Relaxed structures: Fm-3m Au(111) on C2/c ZnSiO3(100)

13 cells of Au(111) on 2 of ZnSiO3(100), with [13-4] along [01-1]; the film is strained by +0.8% and +0.3% in the plane and −0.8% along its normal. The learned potential PET-MAD placed the film on the substrate, for up to three pairs of terminations. DFT then relaxed up to 6 Å on each side of the interface, with the rest of the substrate held and the rest of the film rigid, and the same atoms of each slab alone.

The interface (Au65O96Si32Zn32), relaxed in r2SCAN+rVV10:
225
Lattice="5.2836 9.1084 0 -5.2836 9.1084 0 0 0 43.2" pbc="T T F"
Zn -0.111 0.915 7.306
Zn -0.111 10.023 7.306
O 0.855 2.437 7.637
O -1.827 6.562 7.598
Zn 0.038 6.565 7.638
O 3.457 6.562 7.598
O 0.855 11.545 7.637
Zn 0.038 15.673 7.638
O -4.587 8.326 7.838
O 0.697 8.326 7.838
O -1.907 9.926 7.782
O 3.377 9.926 7.782
O -1.237 4.088 7.924
O 1.326 5.003 7.884
O -1.237 13.196 7.924
O 1.326 14.111 7.884
Si -2.329 5.248 8.337
Si 2.955 5.248 8.337
Si 0.297 3.71 8.365
Si 0.297 12.818 8.365
Si -1.974 9.902 9.362
Si 3.31 9.902 9.362
Si -4.579 8.4 9.477
Si 0.705 8.4 9.477
O -3.085 8.814 9.942
O 2.199 8.814 9.942
O -0.45 9.472 9.93
O 4.833 9.472 9.93
O 0.362 3.775 10.002
O -2.328 5.303 9.978
O 2.956 5.303 9.978
O 0.28 6.927 10.034
O 0.362 12.884 10.002
O 0.28 16.036 10.034
O -2.355 11.279 10.127
O 2.929 11.279 10.127
Zn 1.35 2.385 11.135
Zn -1.284 3.555 11.138
Zn -1.308 6.663 11.107
Zn 1.35 11.494 11.135
Zn -1.284 12.663 11.138
Zn -1.308 15.772 11.107
Zn 1.368 5.464 11.176
Zn 1.368 14.573 11.176
O -0.184 2.204 12.254
O -0.291 5.326 12.27
O -2.826 6.904 12.254
O 2.458 6.904 12.254
O -0.184 11.312 12.254
O -2.933 12.891 12.27
O 2.351 12.891 12.27
O -0.291 14.434 12.27
O -4.602 8.853 12.441
O 0.682 8.853 12.441
O -1.96 9.364 12.441
O 3.324 9.364 12.441
Si -3.135 8.335 12.933
Si 2.149 8.335 12.933
Si -0.493 9.882 12.933
Si 4.79 9.882 12.933
Si -0.296 5.328 13.902
Si -2.938 12.889 13.902
Si 2.346 12.889 13.902
Si -0.296 14.436 13.902
O -1.471 4.299 14.394
O 1.171 4.809 14.394
O -1.471 13.407 14.394
O 1.171 13.918 14.394
O -0.605 6.758 14.581
O -3.141 8.337 14.565
O 2.143 8.337 14.565
O -0.499 9.88 14.565
O 4.785 9.88 14.565
O -3.247 11.459 14.581
O 2.037 11.459 14.581
O -0.605 15.867 14.581
Zn 0.477 2.155 15.684
Zn -2.165 6.954 15.684
Zn 3.119 6.954 15.684
Zn 0.477 8.162 15.684
Zn -2.165 10.055 15.684
Zn 3.119 10.055 15.684
Zn 0.477 11.263 15.684
Zn 0.477 17.27 15.684
O -1.083 2.35 16.787
O -3.725 6.758 16.787
O 1.559 6.758 16.787
O -1.19 8.337 16.804
O 4.094 8.337 16.804
O -3.831 9.88 16.804
O 1.452 9.88 16.804
O -1.083 11.459 16.787
O 2.425 4.299 16.974
O -0.217 4.809 16.974
O 2.425 13.407 16.974
O -0.217 13.918 16.974
Si -1.392 3.781 17.467
Si 1.25 5.328 17.467
Si -1.392 12.889 17.467
Si 1.25 14.436 17.467
Si -1.195 8.335 18.435
Si 4.089 8.335 18.435
Si -3.837 9.882 18.435
Si 1.447 9.882 18.435
O -5.012 8.853 18.928
O 0.272 8.853 18.928
O -2.37 9.364 18.928
O 2.913 9.364 18.928
O 1.141 2.205 19.122
O -1.386 3.805 19.107
O 1.259 5.306 19.104
O -1.495 6.89 19.082
O 3.78 6.899 19.113
O 1.144 11.321 19.098
O -1.389 12.906 19.103
O 1.257 14.412 19.097
Zn -0.39 2.446 20.248
Zn -0.412 5.534 20.222
Zn -3.041 6.717 20.177
Zn -0.388 11.519 20.21
Zn -3.053 12.713 20.233
Zn 2.216 12.726 20.17
Zn -0.416 14.603 20.218
Zn 2.259 6.674 20.255
O 3.278 11.294 21.248
O 0.665 16.044 21.202
O 0.677 6.875 21.285
O -1.95 11.292 21.26
O 0.597 3.784 21.418
O -2.073 5.431 21.395
O -1.179 8.77 21.449
O 4.077 8.791 21.407
O 1.434 9.344 21.438
O -3.817 9.421 21.428
O 0.602 12.912 21.356
O -2.025 14.418 21.433
Si -2.316 9.867 21.908
Si 2.907 9.853 21.874
Si 0.3 17.459 21.862
Si 0.303 8.268 22.013
Si -2.056 5.393 23.019
Si 0.636 12.8 22.983
Si 0.573 3.876 23.055
Si -1.994 14.401 23.071
O 2.228 13.198 23.436
O -0.534 5.026 23.483
O -2.318 9.881 23.539
O 2.972 9.896 23.501
O 0.293 17.425 23.482
O 2.081 4.278 23.578
O 0.263 8.243 23.611
O 0.467 11.363 23.61
O -0.512 13.832 23.564
O 0.049 2.555 23.814
O 3.02 6.698 23.777
O -2.584 6.606 23.901
Zn 3.434 11.617 24.197
Zn 3.81 8.329 24.279
Zn -3.251 8.351 24.304
Zn -0.464 9.867 24.272
Au 2.157 4.219 26.341
Au -2.685 5.759 26.305
Au 0.148 6.37 26.319
Au -3.909 10.554 26.309
Au 1.808 12.002 26.349
Au -0.232 14.078 26.349
Au -0.673 3.593 26.374
Au 2.95 6.987 26.385
Au 1.018 9.183 26.409
Au -1.045 11.334 26.407
Au 0.511 16.899 26.449
Au -1.806 8.565 26.47
Au 3.81 9.874 26.457
Au -0.209 1.974 28.742
Au -2.257 4.1 28.703
Au 0.588 4.769 28.704
Au -1.434 6.87 28.727
Au 1.392 7.555 28.733
Au -2.676 11.773 28.722
Au 0.197 12.493 28.728
Au -1.852 14.544 28.723
Au 1.009 15.266 28.723
Au 4.207 8.237 28.763
Au -3.494 8.981 28.757
Au -0.603 9.696 28.776
Au 2.219 10.401 28.771
Au 0.2 0.354 31.068
Au 1.013 3.156 31.068
Au -1.019 5.258 31.068
Au 1.826 5.959 31.068
Au -3.051 7.36 31.068
Au -0.206 8.061 31.068
Au 2.639 8.762 31.068
Au -2.239 10.163 31.068
Au 0.606 10.863 31.068
Au 3.452 11.564 31.068
Au -1.426 12.965 31.068
Au 1.419 13.666 31.068
Au -0.613 15.768 31.068
Au -0.611 3.62 33.418
Au 2.234 4.321 33.418
Au -2.643 5.722 33.418
Au 0.202 6.423 33.418
Au 3.047 7.124 33.418
Au -1.83 8.525 33.418
Au 1.015 9.226 33.418
Au 3.86 9.926 33.418
Au -3.863 10.627 33.418
Au -1.018 11.328 33.418
Au 1.827 12.028 33.418
Au -0.205 14.13 33.418
Au 0.608 16.933 33.418
Au -0.202 1.989 35.823
Au -2.234 4.091 35.823
Au 0.611 4.791 35.823
Au -1.421 6.893 35.823
Au 1.424 7.594 35.823
Au 4.269 8.295 35.823
Au -3.454 8.995 35.823
Au -0.609 9.696 35.823
Au 2.236 10.396 35.823
Au -2.641 11.798 35.823
Au 0.204 12.498 35.823
Au -1.828 14.6 35.823
Au 1.017 15.301 35.823

The strained slab of Fm-3m Au(111) alone (Au65), relaxed in r2SCAN+rVV10:
65
Lattice="5.2836 9.1084 0 -5.2836 9.1084 0 0 0 23.04" pbc="T T F"
Au -0.672 3.589 6.822
Au 2.173 4.29 6.822
Au -2.704 5.692 6.823
Au 0.142 6.392 6.821
Au 2.987 7.094 6.822
Au -1.889 8.493 6.82
Au 0.955 9.196 6.822
Au 3.802 9.895 6.822
Au -3.921 10.595 6.821
Au -1.078 11.297 6.82
Au 1.768 11.998 6.822
Au -0.266 14.099 6.822
Au 0.549 16.901 6.821
Au -0.253 1.955 9.196
Au -2.286 4.057 9.196
Au 0.558 4.759 9.196
Au -1.474 6.862 9.196
Au 1.37 7.561 9.196
Au 4.215 8.26 9.196
Au -3.507 8.961 9.195
Au -0.662 9.664 9.195
Au 2.185 10.363 9.196
Au -2.693 11.764 9.196
Au 0.152 12.464 9.196
Au -1.881 14.566 9.196
Au 0.964 15.267 9.197
Au 0.169 0.33 11.526
Au 0.982 3.132 11.526
Au -1.05 5.234 11.526
Au 1.795 5.935 11.526
Au -3.082 7.336 11.526
Au -0.237 8.037 11.526
Au 2.608 8.737 11.526
Au -2.27 10.139 11.526
Au 0.575 10.839 11.526
Au 3.421 11.54 11.526
Au -1.457 12.941 11.526
Au 1.388 13.642 11.526
Au -0.644 15.744 11.526
Au -0.642 3.596 13.876
Au 2.203 4.297 13.876
Au -2.674 5.698 13.876
Au 0.171 6.399 13.876
Au 3.016 7.1 13.876
Au -1.861 8.501 13.876
Au 0.984 9.202 13.876
Au 3.829 9.902 13.876
Au -3.894 10.603 13.876
Au -1.049 11.303 13.876
Au 1.796 12.004 13.876
Au -0.236 14.106 13.876
Au 0.577 16.909 13.876
Au -0.233 1.965 16.281
Au -2.265 4.067 16.281
Au 0.58 4.767 16.281
Au -1.452 6.869 16.281
Au 1.393 7.57 16.281
Au 4.238 8.271 16.281
Au -3.485 8.971 16.281
Au -0.64 9.672 16.281
Au 2.205 10.372 16.281
Au -2.672 11.774 16.281
Au 0.173 12.474 16.281
Au -1.859 14.576 16.281
Au 0.986 15.277 16.281
